Relaxed structures from a DFT study of F on C's site next to N on C's site in SiC (P63mc)

They can include metastable forms and reference structures, such as a clean host or a free molecule. Learned potentials proposed many of the starting structures, and made any amorphous part.

A periodic cell (C198FNSi200, charge -1, net moment 1 μB), relaxed in DD-r2SCAN (15.1% exact exchange):
400
Lattice="15.3472 0 0 -7.6736 13.2911 0 0 0 20.0951" pbc="T T T"
Si 3.07 0.006 -0.001
Si 6.139 0.004 0
Si -1.535 2.659 0
Si 1.535 2.661 0
Si 4.6 2.663 -0.001
Si 7.675 2.66 0
Si 10.743 2.659 0
Si -3.068 5.319 -0.001
Si 0.004 5.32 0.002
Si -1.522 7.978 0.002
Si 1.558 7.978 0.013
Si 0.004 10.635 0.002
Si 3.079 10.618 0.013
Si 1.536 13.289 0.003
Si 4.604 13.287 0.002
Si 4.739 7.953 0.116
Si 6.131 7.149 1.817
C 7.784 7.989 1.765
C 3.064 0.006 1.884
C 6.131 0.011 1.885
C 9.193 0.023 1.887
C 12.271 0.002 1.886
C 15.34 0.001 1.881
C 1.525 2.657 1.884
C 4.599 2.674 1.887
C 7.664 2.678 1.887
C 10.739 2.661 1.884
C 13.808 2.659 1.884
C -0.007 5.318 1.885
C 3.052 5.31 1.88
C 6.13 5.31 1.86
C 9.206 5.315 1.88
C 12.274 5.317 1.883
C -4.59 7.974 1.879
C -1.542 7.976 1.886
C 1.492 7.987 1.889
C -6.14 10.635 1.876
C -3.076 10.638 1.882
C -0.018 10.644 1.885
C 6.135 10.63 1.876
C 3.014 10.685 1.886
Si 4.532 9.734 2.449
Si -0.005 1.77 2.51
Si 3.064 1.781 2.51
Si 6.131 1.785 2.512
Si 9.196 1.788 2.513
Si 12.274 1.771 2.511
Si -1.537 4.432 2.511
Si 1.532 4.436 2.51
Si 10.739 4.432 2.51
Si 4.59 4.459 2.511
Si 7.661 4.456 2.519
Si -3.068 7.091 2.509
Si -0.006 7.093 2.514
Si 3.079 7.141 2.475
Si 9.216 7.09 2.49
Si -4.609 9.747 2.505
Si -1.543 9.75 2.51
Si 7.667 9.727 2.485
Si 1.516 9.758 2.511
Si -6.147 12.403 2.505
Si -3.076 12.41 2.509
Si -0.009 12.415 2.512
Si 3.051 12.422 2.518
Si 6.131 12.391 2.506
F 5.643 8.19 2.965
C -0.005 1.77 4.402
C 3.067 1.776 4.403
C 6.132 1.777 4.405
C 9.197 1.783 4.406
C 12.272 1.772 4.403
C -1.538 4.431 4.403
C 1.534 4.432 4.403
C 10.737 4.432 4.403
C 4.616 4.456 4.41
C 7.655 4.454 4.414
C -3.079 7.088 4.403
C 0.004 7.089 4.406
C 3.104 7.09 4.409
C 9.175 7.084 4.396
C -4.617 9.743 4.398
C -1.545 9.747 4.403
C 1.522 9.749 4.405
C 4.565 9.741 4.413
C 7.642 9.697 4.393
C -6.152 12.392 4.399
C -3.077 12.405 4.401
C -0.008 12.409 4.404
C 3.058 12.412 4.409
C 6.13 12.399 4.399
N 6.156 7.032 4.814
Si 6.131 0.002 5.022
Si 9.199 0.006 5.025
Si 1.53 2.66 5.021
Si 4.603 2.67 5.025
Si 7.661 2.669 5.028
Si 10.738 2.66 5.023
Si 13.809 2.658 5.021
Si 0.001 5.319 5.022
Si 3.067 5.325 5.02
Si 9.202 5.317 5.024
Si 12.274 5.317 5.022
Si -1.537 7.975 5.022
Si 1.552 7.975 5.019
Si 10.724 7.973 5.02
Si -3.081 10.631 5.02
Si -0.008 10.632 5.022
Si 3.057 10.632 5.031
Si 6.11 10.618 5.004
Si 9.183 10.61 5.016
Si -4.614 13.288 5.019
Si 4.598 13.288 5.021
Si 7.663 13.284 5.018
Si 6.137 5.327 5.095
Si 7.64 7.936 5.075
Si 4.632 7.956 5.078
C 6.132 -0.001 6.909
C 9.202 0.001 6.911
C 1.53 2.657 6.908
C 4.599 2.655 6.913
C 7.668 2.655 6.915
C 10.739 2.658 6.909
C 13.809 2.657 6.907
C -0.002 5.316 6.909
C 3.068 5.315 6.913
C 9.204 5.315 6.912
C 12.274 5.316 6.908
C -1.538 7.974 6.908
C 1.533 7.976 6.911
C 7.686 7.978 6.95
C 10.738 7.973 6.908
C -3.077 10.631 6.906
C -0.007 10.634 6.909
C 3.057 10.635 6.919
C 6.131 10.626 6.903
C 9.2 10.627 6.905
C -4.612 13.288 6.905
C 4.599 13.29 6.908
C 7.667 13.288 6.905
C 6.134 5.282 6.967
C 4.59 7.978 6.953
Si 1.528 0.884 7.532
Si 4.596 0.883 7.534
Si 7.669 0.884 7.538
Si 10.739 0.884 7.535
Si 13.808 0.884 7.534
Si -0.003 3.544 7.535
Si 3.065 3.544 7.538
Si 9.204 3.542 7.538
Si 12.274 3.543 7.535
Si -1.537 6.202 7.534
Si 1.534 6.204 7.536
Si 10.739 6.202 7.537
Si -3.073 8.859 7.533
Si -0.002 8.86 7.534
Si -4.613 11.516 7.53
Si -1.541 11.518 7.534
Si 1.527 11.52 7.54
Si 4.598 11.515 7.535
Si 7.664 11.514 7.531
Si 6.133 3.526 7.565
Si 4.6 6.196 7.56
Si 7.67 6.196 7.559
Si 3.06 8.865 7.553
Si 6.136 8.86 7.554
Si 9.211 8.862 7.552
C 1.531 0.885 9.424
C 4.6 0.883 9.426
C 7.671 0.883 9.429
C 10.74 0.885 9.427
C 13.809 0.885 9.425
C -0.003 3.544 9.426
C 3.067 3.542 9.43
C 6.136 3.532 9.448
C 9.205 3.542 9.43
C 12.275 3.543 9.426
C -1.537 6.202 9.426
C 1.533 6.203 9.429
C 4.601 6.199 9.445
C 7.673 6.199 9.444
C 10.741 6.202 9.428
C -3.07 8.86 9.425
C -0.002 8.861 9.427
C 3.063 8.863 9.441
C 6.138 8.861 9.441
C 9.212 8.862 9.439
C -4.608 11.518 9.423
C -1.538 11.518 9.426
C 1.53 11.52 9.431
C 4.601 11.518 9.428
C 7.67 11.517 9.424
Si 12.275 -0.001 10.046
Si 15.344 -0.001 10.044
Si 1.532 2.657 10.046
Si 10.741 2.657 10.047
Si 13.81 2.657 10.046
Si -0.002 5.317 10.047
Si 12.277 5.316 10.046
Si -4.603 7.974 10.05
Si -1.535 7.974 10.046
Si -6.141 10.634 10.048
Si -3.072 10.632 10.045
Si -0.003 10.632 10.049
Si -4.608 13.289 10.045
Si -1.538 13.289 10.047
Si 1.532 13.29 10.05
Si 4.599 2.652 10.055
Si 7.673 2.653 10.055
Si 3.065 5.314 10.053
Si 6.137 5.31 10.057
Si 9.209 5.314 10.052
Si 1.531 7.975 10.052
Si 4.6 7.975 10.055
Si 7.674 7.975 10.054
Si 3.065 10.634 10.052
Si 6.136 10.634 10.05
C -0.001 0.001 11.927
C 3.069 0 11.929
C 6.138 -0.001 11.932
C 9.209 -0.001 11.934
C 12.276 0 11.931
C -1.536 2.658 11.93
C 1.533 2.657 11.93
C 4.601 2.655 11.936
C 7.676 2.655 11.937
C 10.743 2.657 11.931
C -3.069 5.315 11.93
C -0.001 5.317 11.931
C 3.067 5.315 11.935
C 6.139 5.314 11.937
C 9.211 5.314 11.933
C -4.601 7.974 11.932
C -1.533 7.974 11.931
C 1.533 7.974 11.935
C 4.603 7.975 11.936
C 7.675 7.974 11.934
C -6.139 10.635 11.93
C -3.069 10.633 11.929
C 0 10.632 11.933
C 3.068 10.634 11.935
C 6.138 10.635 11.932
Si -0.001 1.772 12.558
Si 3.067 1.771 12.561
Si 6.138 1.771 12.562
Si 9.21 1.77 12.563
Si 12.278 1.771 12.56
Si -1.534 4.43 12.56
Si 1.533 4.429 12.56
Si 4.602 4.429 12.562
Si 7.675 4.429 12.562
Si 10.745 4.429 12.56
Si -3.066 7.087 12.559
Si 0.001 7.089 12.564
Si 3.069 7.089 12.563
Si 6.139 7.088 12.561
Si 9.211 7.087 12.558
Si -4.603 9.747 12.557
Si -1.534 9.746 12.56
Si 1.535 9.746 12.565
Si 4.603 9.748 12.562
Si 7.674 9.748 12.558
Si -6.14 12.407 12.557
Si -3.07 12.405 12.559
Si 0 12.404 12.562
Si 3.07 12.404 12.565
Si 6.138 12.408 12.557
C 0 1.774 14.447
C 3.069 1.773 14.448
C 12.279 1.772 14.45
C -1.533 4.43 14.449
C 1.533 4.429 14.446
C 4.604 4.43 14.448
C 7.677 4.429 14.448
C 10.748 4.429 14.448
C -3.062 7.087 14.446
C 3.071 7.089 14.449
C 6.142 7.089 14.446
C 9.216 7.087 14.442
C -4.601 9.748 14.445
C -1.532 9.747 14.45
C 4.606 9.748 14.448
C 7.676 9.75 14.443
C -6.138 12.41 14.444
C -3.069 12.406 14.449
C 6.14 12.411 14.442
C 6.14 1.772 14.45
C 9.212 1.77 14.451
C 0.005 7.09 14.453
C 1.537 9.747 14.454
C 0.001 12.405 14.451
C 3.071 12.402 14.455
Si 0 0.003 15.069
Si 3.07 0.002 15.07
Si 6.14 0 15.073
Si 12.28 0 15.073
Si -1.533 2.659 15.072
Si 1.534 2.66 15.071
Si 4.604 2.659 15.069
Si 7.677 2.657 15.069
Si 10.746 2.658 15.072
Si -3.066 5.316 15.071
Si 0.002 5.317 15.073
Si 3.067 5.316 15.068
Si 6.14 5.316 15.066
Si 9.213 5.316 15.066
Si -4.596 7.973 15.062
Si -1.529 7.975 15.073
Si 1.542 7.976 15.082
Si 4.607 7.976 15.072
Si 7.68 7.975 15.06
Si -6.137 10.638 15.062
Si -3.067 10.634 15.07
Si 0.003 10.633 15.075
Si 3.073 10.628 15.082
Si 6.141 10.64 15.062
Si 1.537 13.29 15.075
C 4.604 2.659 16.95
C 7.678 2.656 16.95
C 3.066 5.316 16.942
C 6.141 5.314 16.943
C 9.215 5.316 16.946
C -4.588 7.974 16.939
C 4.615 7.975 16.945
C 7.69 7.977 16.932
C -6.133 10.643 16.938
C 6.142 10.647 16.932
C 0.002 0.005 16.95
C 3.072 0.004 16.952
C 6.141 0.002 16.955
C 12.279 0.001 16.955
C -1.533 2.66 16.954
C 1.535 2.66 16.953
C 10.746 2.658 16.955
C -3.065 5.317 16.954
C 0.002 5.318 16.956
C -1.525 7.976 16.954
C 1.548 7.977 16.966
C -3.065 10.635 16.952
C 0.004 10.633 16.956
C 3.075 10.625 16.967
C 1.538 13.289 16.957
Si 1.536 0.889 17.583
Si 4.605 0.889 17.584
Si 7.677 0.886 17.585
Si 10.745 0.886 17.586
Si 13.814 0.887 17.584
Si 0.002 3.546 17.585
Si 3.07 3.549 17.583
Si 6.141 3.541 17.571
Si 9.211 3.545 17.581
Si 12.28 3.545 17.584
Si -1.53 6.204 17.585
Si 1.539 6.204 17.589
Si 4.6 6.204 17.576
Si 7.677 6.204 17.562
Si 10.747 6.205 17.578
Si 3.095 8.849 17.622
Si -3.059 8.862 17.581
Si 0.012 8.861 17.59
Si 6.153 8.875 17.557
Si 9.23 8.871 17.552
Si -4.6 11.524 17.58
Si -1.53 11.52 17.585
Si 1.541 11.515 17.591
Si 4.609 11.518 17.587
Si 7.676 11.522 17.577
C 4.595 6.183 19.434
C 7.677 6.205 19.445
C 6.199 8.899 19.401
C 9.264 8.884 19.421
C 1.535 0.891 19.472
C 4.605 0.89 19.474
C 7.676 0.887 19.475
C 10.744 0.887 19.475
C 13.812 0.888 19.473
C -0.001 3.546 19.474
C 3.066 3.544 19.47
C 6.143 3.527 19.456
C 9.209 3.546 19.47
C 12.278 3.546 19.473
C -1.533 6.205 19.474
C 1.535 6.204 19.476
C 10.745 6.206 19.469
C 3.117 8.836 19.521
C -3.052 8.865 19.47
C 0.014 8.863 19.476
C -4.596 11.528 19.469
C -1.531 11.524 19.473
C 1.54 11.517 19.475
C 4.608 11.519 19.475
C 7.682 11.53 19.464
Si 6.123 5.3 20.036
Si 7.734 8.013 20
Si 0.002 0.002 20.092
Si 3.076 5.323 20.092
Si 9.206 5.321 20.087
Si -4.586 7.981 20.086
Si -6.131 10.641 20.082
Si -3.065 10.637 20.092
Si 6.146 10.627 20.085

A periodic cell (C198FNSi200, charge +2), relaxed in r2SCAN:
400
Lattice="15.3894 0 0 -7.6947 13.3276 0 0 0 20.1543" pbc="T T T"
Si 4.615 2.668 -0.002
Si 7.692 2.668 -0.001
Si -3.08 5.335 0
Si 0 5.332 -0.001
Si 3.077 5.332 -0.001
Si 6.153 5.333 0
Si 9.231 5.333 -0.002
Si -1.539 7.997 0
Si 1.538 7.996 -0.001
Si -0.003 10.663 -0.001
C 3.084 0.01 1.868
C 6.151 0.001 1.89
C 9.227 0.003 1.889
C 12.302 0.006 1.883
C 15.372 0.017 1.865
C 1.538 2.668 1.888
C 4.615 2.668 1.892
C 7.691 2.668 1.891
C 10.767 2.671 1.889
C 13.842 2.674 1.885
C -3.082 5.338 1.893
C -0.001 5.333 1.89
C 3.078 5.332 1.891
C 6.154 5.335 1.894
C 9.231 5.336 1.892
C -4.621 8.003 1.895
C -1.542 7.998 1.894
C 1.538 7.997 1.89
C 4.616 7.997 1.89
C 7.691 7.99 1.873
C -3.084 10.663 1.894
C -0.007 10.663 1.891
C 3.068 10.666 1.885
C 6.136 10.67 1.868
C 9.221 10.671 1.888
Si -0.009 1.793 2.505
Si 3.077 1.781 2.517
Si 6.153 1.779 2.519
Si 9.229 1.78 2.517
Si 12.305 1.784 2.513
Si 1.539 4.445 2.518
Si 4.616 4.444 2.521
Si 7.693 4.444 2.52
Si 10.77 4.447 2.518
Si -1.542 4.45 2.516
Si -3.079 7.113 2.523
Si 0.001 7.108 2.519
Si 3.077 7.108 2.519
Si 6.155 7.11 2.521
Si 9.23 7.11 2.516
Si -4.619 9.776 2.498
Si -1.541 9.773 2.52
Si 1.532 9.774 2.515
Si 4.6 9.774 2.506
Si 7.656 9.762 2.457
Si -3.081 12.443 2.513
Si -0.005 12.44 2.517
Si 3.069 12.443 2.513
Si 6.143 12.448 2.497
Si -6.164 12.483 2.452
C 7.646 9.769 4.349
C -6.176 12.493 4.338
C -0.011 1.796 4.405
C 3.075 1.765 4.423
C 6.153 1.775 4.417
C 9.229 1.78 4.415
C 12.305 1.785 4.413
C 1.542 4.441 4.417
C 4.621 4.442 4.421
C 7.696 4.446 4.418
C 10.771 4.449 4.417
C -1.543 4.454 4.414
C -3.086 7.123 4.426
C 0.002 7.107 4.417
C 3.083 7.108 4.418
C 6.17 7.121 4.432
C 9.234 7.117 4.421
C -4.654 9.796 4.449
C -1.552 9.772 4.42
C 1.529 9.772 4.413
C 4.598 9.775 4.405
C -3.085 12.435 4.416
C -0.007 12.438 4.416
C 3.068 12.442 4.412
C 6.141 12.449 4.401
Si 9.159 10.714 4.698
Si 6.153 -0.001 5.037
Si 9.225 0.003 5.036
Si 12.293 0.011 5.03
Si 15.36 0.033 5.003
Si 1.539 2.665 5.036
Si 4.616 2.661 5.039
Si 7.692 2.666 5.037
Si 10.765 2.671 5.036
Si 13.839 2.68 5.031
Si -3.081 5.336 5.039
Si 0.004 5.33 5.037
Si 3.082 5.33 5.039
Si 6.161 5.335 5.041
Si 9.233 5.332 5.037
Si -1.533 7.994 5.041
Si 1.543 7.995 5.037
Si 4.619 7.999 5.038
Si 7.713 8.015 5.042
Si -3.077 10.67 5.045
Si -0.005 10.662 5.037
Si 3.06 10.665 5.031
Si 6.115 10.674 5.003
Si -4.623 13.311 5.032
Si 10.762 7.995 5.054
F 8.673 11.028 6.4
C 9.223 0 6.928
C 12.292 0.01 6.925
C 15.347 0.048 6.913
C 1.544 2.645 6.928
C 4.61 2.643 6.93
C -1.547 2.683 6.924
C 7.692 2.665 6.928
C 10.766 2.672 6.928
C -3.068 5.327 6.931
C 0.014 5.32 6.929
C 3.089 5.326 6.93
C 6.173 5.348 6.933
C 9.241 5.339 6.931
C -1.508 7.978 6.932
C 1.556 7.991 6.929
C 4.639 8.004 6.931
C -3.035 10.624 6.936
C 0.007 10.653 6.929
C 3.06 10.66 6.923
C 6.098 10.673 6.911
C -4.665 13.218 6.937
C -1.546 13.314 6.93
C -4.572 7.97 6.957
C 7.773 8.089 6.962
Si 4.603 0.849 7.563
Si 1.533 0.87 7.565
Si 7.687 0.888 7.56
Si 10.755 0.897 7.558
Si 13.812 0.928 7.557
Si 0.006 3.547 7.559
Si 3.08 3.546 7.559
Si 6.159 3.551 7.561
Si 9.228 3.555 7.56
Si 12.306 3.558 7.56
Si -1.522 6.204 7.562
Si 1.55 6.213 7.56
Si 4.626 6.221 7.559
Si 7.723 6.248 7.56
Si 10.788 6.197 7.564
Si -3.026 8.854 7.566
Si 0.021 8.877 7.562
Si 3.087 8.884 7.559
Si 6.17 8.901 7.562
Si -1.515 11.543 7.568
Si 1.532 11.552 7.56
Si 4.564 11.564 7.557
Si 7.47 11.68 7.557
Si 9.387 8.921 7.654
Si -4.536 11.426 7.665
C 7.722 11.518 9.401
C 1.546 0.876 9.456
C 4.615 0.875 9.455
C 7.693 0.886 9.455
C 10.771 0.888 9.453
C 13.852 0.881 9.451
C 0.005 3.546 9.454
C 3.082 3.549 9.453
C 6.161 3.555 9.454
C 9.234 3.555 9.455
C 12.312 3.552 9.455
C -1.532 6.212 9.457
C 1.547 6.215 9.455
C 4.626 6.22 9.454
C 7.717 6.236 9.455
C 10.771 6.223 9.461
C -3.082 8.878 9.464
C 0.007 8.881 9.457
C 3.092 8.884 9.454
C 6.189 8.887 9.455
N 9.264 8.852 9.528
C -4.591 11.525 9.52
C -1.529 11.542 9.462
C 1.544 11.549 9.455
C 4.62 11.55 9.451
Si 0.01 0.009 10.078
Si 3.086 0.003 10.102
Si 12.307 0.001 10.082
Si -1.535 2.666 10.082
Si 1.544 2.664 10.08
Si 4.619 2.662 10.079
Si 7.696 2.662 10.082
Si 10.773 2.663 10.082
Si -3.065 5.324 10.087
Si 0.01 5.325 10.081
Si 3.084 5.327 10.079
Si 6.159 5.33 10.08
Si 9.24 5.32 10.09
Si -4.569 7.962 10.121
Si -1.522 7.983 10.089
Si 1.549 7.99 10.082
Si 4.623 7.99 10.082
Si 7.683 7.973 10.107
Si -3.041 10.648 10.118
Si -6.135 10.665 10.093
Si 0.012 10.656 10.087
Si 3.078 10.659 10.083
Si 6.148 10.654 10.081
Si -1.534 13.322 10.085
Si 1.539 13.326 10.081
C -1.536 2.662 11.966
C 1.543 2.66 11.965
C 4.621 2.661 11.965
C 7.697 2.663 11.968
C 10.774 2.663 11.967
C -3.073 5.328 11.97
C 0.006 5.326 11.967
C 3.084 5.328 11.965
C 6.163 5.33 11.965
C 9.238 5.328 11.971
C -4.615 7.995 11.975
C -1.532 7.992 11.972
C 1.546 7.993 11.968
C 4.625 7.996 11.965
C 7.709 7.999 11.966
C 9.232 10.646 11.955
C -3.065 10.654 11.988
C 0.006 10.658 11.972
C 3.082 10.66 11.967
C 6.163 10.663 11.959
C -4.614 13.324 11.978
C -1.536 13.324 11.97
C 1.54 13.326 11.967
C 4.618 13.326 11.965
C 7.697 13.317 11.957
Si 0.004 1.776 12.597
Si 3.082 1.778 12.605
Si 6.159 1.774 12.602
Si 9.236 1.774 12.601
Si 12.313 1.776 12.6
Si -1.532 4.439 12.602
Si 1.544 4.439 12.6
Si 4.621 4.439 12.598
Si 7.697 4.436 12.603
Si 10.778 4.436 12.604
Si -3.063 7.099 12.609
Si 0.01 7.102 12.603
Si 3.082 7.104 12.6
Si 6.156 7.102 12.601
Si 9.239 7.096 12.612
Si -4.606 9.772 12.611
Si -1.525 9.766 12.614
Si 1.544 9.77 12.603
Si 4.617 9.772 12.598
Si 7.691 9.773 12.607
Si -6.153 12.439 12.6
Si -3.07 12.438 12.61
Si 0.004 12.436 12.603
Si 3.078 12.438 12.6
Si 6.154 12.44 12.599
C 0.002 1.774 14.488
C 3.08 1.776 14.494
C 6.158 1.775 14.494
C 9.235 1.776 14.494
C 12.313 1.776 14.491
C -1.536 4.441 14.493
C 1.542 4.441 14.492
C 4.62 4.441 14.491
C 7.697 4.441 14.494
C 10.775 4.441 14.495
C -3.076 7.107 14.496
C 0.004 7.106 14.495
C 3.082 7.106 14.492
C 6.161 7.107 14.49
C 9.236 7.107 14.496
C -4.617 9.772 14.495
C -1.534 9.77 14.501
C 1.542 9.771 14.494
C 4.62 9.773 14.489
C 7.696 9.772 14.492
C -6.155 12.434 14.488
C -3.075 12.437 14.498
C 0.002 12.437 14.495
C 3.078 12.438 14.492
C 6.156 12.438 14.488
Si 0 -0.001 15.114
Si 3.08 -0.001 15.117
Si 6.16 -0.001 15.12
Si 9.235 -0.001 15.118
Si 12.31 0 15.114
Si -1.538 2.664 15.115
Si 1.541 2.665 15.116
Si 4.62 2.665 15.118
Si 7.696 2.663 15.119
Si 10.773 2.664 15.118
Si -3.075 5.328 15.12
Si 0.003 5.329 15.119
Si 3.081 5.329 15.117
Si 6.158 5.328 15.117
Si 9.236 5.327 15.12
Si -4.614 7.994 15.122
Si -1.534 7.994 15.123
Si 1.542 7.995 15.119
Si 4.618 7.996 15.115
Si 7.696 7.995 15.119
Si -6.155 10.661 15.119
Si -3.073 10.661 15.121
Si 0.004 10.661 15.122
Si 3.078 10.662 15.116
Si 6.155 10.663 15.116
C -0.001 0.001 17
C 3.077 0 17.003
C 6.156 -0.001 17.006
C 9.233 0 17.005
C 12.309 0.001 17
C -1.539 2.667 17.002
C 1.539 2.667 17.003
C 4.617 2.667 17.004
C 7.694 2.666 17.007
C 10.772 2.666 17.005
C -3.078 5.332 17.007
C 0.001 5.331 17.006
C 3.079 5.331 17.004
C 6.156 5.331 17.004
C 9.235 5.331 17.006
C -4.616 7.997 17.007
C -1.538 7.995 17.009
C 1.54 7.996 17.006
C 4.617 7.996 17.002
C 7.695 7.996 17.004
C -6.156 10.662 17.004
C -3.078 10.661 17.007
C 0 10.662 17.008
C 3.077 10.662 17.003
C 6.154 10.663 17.002
Si 1.538 0.891 17.629
Si 4.619 0.891 17.631
Si 7.694 0.889 17.636
Si 10.77 0.89 17.634
Si 13.847 0.891 17.628
Si 0 3.555 17.634
Si 3.078 3.555 17.634
Si 6.155 3.555 17.636
Si 9.233 3.554 17.636
Si 12.31 3.555 17.635
Si -1.538 6.219 17.638
Si 1.54 6.219 17.636
Si 4.617 6.219 17.634
Si 7.694 6.217 17.633
Si 10.773 6.219 17.637
Si -3.076 8.884 17.637
Si 0.001 8.885 17.638
Si 3.078 8.885 17.634
Si 6.154 8.885 17.631
Si 9.234 8.885 17.633
Si -4.617 11.551 17.632
Si -1.539 11.551 17.636
Si 1.538 11.551 17.635
Si 4.613 11.553 17.629
Si 7.692 11.552 17.628
C 1.537 0.892 19.524
C 4.618 0.893 19.525
C 7.692 0.891 19.532
C 10.767 0.892 19.529
C 13.842 0.894 19.521
C -0.002 3.556 19.53
C 3.077 3.556 19.53
C 6.154 3.557 19.533
C 9.231 3.557 19.532
C 12.308 3.559 19.531
C -1.54 6.221 19.534
C 1.539 6.22 19.532
C 4.616 6.221 19.531
C 7.693 6.218 19.527
C 10.77 6.223 19.534
C -3.079 8.886 19.534
C -0.001 8.885 19.534
C 3.077 8.886 19.531
C 6.153 8.886 19.525
C 9.231 8.887 19.529
C -4.619 11.553 19.528
C -1.543 11.552 19.533
C 1.534 11.553 19.531
C 4.609 11.555 19.523
C 7.689 11.554 19.524
Si 3.081 0.008 20.136
Si 12.304 0.005 20.145
Si 15.38 0.01 20.132
Si 1.538 2.669 20.149
Si 13.846 2.671 20.148
Si 7.691 7.992 20.138
Si -3.08 10.663 20.149
Si 3.072 10.664 20.148
Si 6.144 10.667 20.133
Si 9.229 10.666 20.137
Si 6.154 0.002 20.151
Si 9.23 0.002 20.152
Si 10.769 2.669 20.152
Si -4.618 7.999 20.15
Si 4.615 7.996 20.15
